Relaxed point defects in HfCoGa5 (P4/mmm)

Each is one defect in a periodic cell, named by the atoms that it adds and removes. Nearby atoms may have rearranged, and its site needn't be the most stable one. Unless it was free, the lattice is the bulk crystal's, which may come from another functional.

One Hf vacancy (Co8Ga40Hf7), relaxed in r2SCAN:
55
Lattice="0 -8.1928 6.5305 -8.1928 0 6.5305 -16.3855 -16.3855 13.061" pbc="T T T"
Co -4.096 -4.096 3.265
Co 0 -4.096 3.265
Co -4.096 0 3.265
Ga -2.04 -4.107 4.547
Ga -4.107 -2.04 4.547
Hf -8.193 -8.193 6.531
Hf -4.101 -8.193 6.531
Ga -1.973 -6.22 6.531
Ga -6.148 -6.148 6.531
Hf -8.193 -4.101 6.531
Hf -4.096 -4.096 6.531
Ga -6.22 -1.973 6.531
Ga -8.193 -10.251 8.543
Ga -4.086 -10.233 8.514
Ga -10.251 -8.193 8.543
Ga -6.135 -8.193 8.543
Ga -8.193 -6.135 8.543
Ga -10.233 -4.086 8.514
Co -12.289 -12.289 9.796
Co -8.193 -12.289 9.796
Co -12.289 -8.193 9.796
Co -8.193 -8.193 9.756
Ga -10.233 -12.278 11.077
Ga -6.153 -12.278 11.077
Ga -12.278 -10.233 11.077
Ga -8.193 -10.17 11.149
Ga -10.17 -8.193 11.149
Ga -6.216 -8.193 11.149
Ga -12.278 -6.153 11.077
Ga -8.193 -6.216 11.149
Hf -12.285 -16.386 13.061
Ga -14.413 -14.413 13.061
Ga -10.238 -14.34 13.061
Hf -16.386 -12.285 13.061
Hf -12.289 -12.289 13.061
Ga -14.34 -10.238 13.061
Ga -10.166 -10.166 13.061
Ga -16.386 -18.363 14.973
Ga -12.3 -18.425 15.045
Ga -18.363 -16.386 14.973
Ga -14.408 -16.386 14.973
Ga -16.386 -14.408 14.973
Ga -12.3 -14.346 15.045
Ga -18.425 -12.3 15.045
Ga -14.346 -12.3 15.045
Co -16.386 -16.386 16.366
Ga -14.346 -20.493 17.608
Ga -16.386 -18.443 17.579
Ga -18.443 -16.386 17.579
Ga -14.328 -16.386 17.579
Ga -20.493 -14.346 17.608
Ga -16.386 -14.328 17.579
Ga -18.431 -18.431 19.592
Ga -20.471 -22.538 21.575
Ga -22.538 -20.471 21.575

One Co vacancy (Co7Ga40Hf8), relaxed in r2SCAN:
55
Lattice="0 -8.1928 6.5305 -8.1928 0 6.5305 -16.3855 -16.3855 13.061" pbc="T T T"
Co -4.096 -4.096 3.265
Ga -2.048 -4.076 4.548
Ga -4.076 -2.048 4.548
Hf -8.193 -8.193 6.537
Hf -4.096 -8.193 6.531
Ga -2.054 -6.139 6.509
Hf -8.193 -4.096 6.531
Hf -4.096 -4.096 6.531
Ga -6.139 -2.054 6.509
Ga -6.139 -6.139 6.552
Ga -8.193 -10.272 8.527
Ga -4.076 -10.241 8.513
Ga -10.272 -8.193 8.527
Ga -6.113 -8.193 8.527
Ga -8.193 -6.113 8.527
Ga -10.241 -4.076 8.513
Co -12.289 -12.289 9.796
Co -8.193 -8.193 9.796
Ga -10.241 -12.309 11.078
Ga -6.145 -12.309 11.078
Ga -8.193 -10.272 11.064
Ga -12.309 -10.241 11.078
Ga -10.272 -8.193 11.064
Ga -6.113 -8.193 11.064
Ga -12.309 -6.145 11.078
Ga -8.193 -6.113 11.064
Ga -14.332 -14.332 13.04
Ga -10.247 -10.247 13.04
Hf -12.289 -16.386 13.061
Ga -10.247 -14.332 13.082
Hf -16.386 -12.289 13.061
Hf -12.289 -12.289 13.061
Ga -14.332 -10.247 13.082
Hf -8.193 -8.193 13.055
Ga -16.386 -18.359 15.043
Ga -12.309 -18.434 15.044
Ga -18.359 -16.386 15.043
Ga -14.412 -16.386 15.043
Ga -16.386 -14.412 15.043
Ga -12.309 -14.337 15.044
Ga -18.434 -12.309 15.044
Ga -14.337 -12.309 15.044
Co -16.386 -20.399 16.326
Co -20.399 -16.386 16.326
Co -12.372 -16.386 16.326
Co -16.386 -12.372 16.326
Ga -14.337 -20.462 17.609
Ga -16.386 -18.359 17.61
Ga -18.359 -16.386 17.61
Ga -14.412 -16.386 17.61
Ga -16.386 -14.412 17.61
Ga -20.462 -14.337 17.609
Ga -18.439 -18.439 19.613
Ga -20.462 -22.53 21.574
Ga -22.53 -20.462 21.574

One Ga vacancy (Co8Ga39Hf8), relaxed in r2SCAN:
55
Lattice="0 -8.1928 6.5305 -8.1928 0 6.5305 -16.3855 -16.3855 13.061" pbc="T T T"
Ga -2.049 -4.111 4.542
Ga -4.111 -2.049 4.542
Hf -8.178 -8.178 6.531
Hf -4.112 -8.178 6.531
Ga -6.145 -6.145 6.531
Hf -8.178 -4.112 6.531
Hf -4.112 -4.112 6.531
Ga -8.178 -10.24 8.519
Ga -4.111 -10.24 8.519
Ga -10.24 -8.178 8.519
Ga -6.145 -8.191 8.547
Ga -8.191 -6.145 8.547
Ga -10.24 -4.111 8.519
Co -12.291 -12.291 9.799
Co -8.191 -8.191 9.799
Ga -6.145 -12.291 11.044
Ga -12.291 -6.145 11.044
Ga -10.24 -12.304 11.072
Ga -12.304 -10.24 11.072
Ga -8.178 -10.242 11.072
Ga -10.242 -8.178 11.072
Ga -6.145 -8.096 11.148
Ga -8.096 -6.145 11.148
Ga -10.249 -14.337 13.061
Hf -12.253 -12.253 13.061
Ga -14.337 -10.249 13.061
Ga -10.241 -10.241 13.061
Hf -8.229 -8.229 13.061
Ga -16.371 -18.435 15.05
Ga -12.304 -18.435 15.05
Ga -18.435 -16.371 15.05
Ga -14.337 -16.289 14.974
Ga -16.289 -14.337 14.974
Ga -12.386 -14.337 14.974
Ga -14.337 -12.386 14.974
Ga -18.435 -12.304 15.05
Co -16.384 -20.483 16.329
Co -20.483 -16.384 16.329
Co -16.384 -16.384 16.323
Co -12.291 -16.384 16.323
Co -16.384 -12.291 16.323
Co -12.291 -12.291 16.323
Ga -16.371 -18.433 17.603
Ga -18.433 -16.371 17.603
Ga -14.337 -16.384 17.575
Ga -16.384 -14.337 17.575
Ga -14.337 -20.578 17.678
Ga -20.578 -14.337 17.678
Ga -18.425 -22.53 19.592
Hf -16.422 -20.445 19.592
Ga -22.53 -18.425 19.592
Ga -18.434 -18.434 19.592
Hf -20.445 -16.422 19.592
Ga -20.483 -22.53 21.608
Ga -22.53 -20.483 21.608
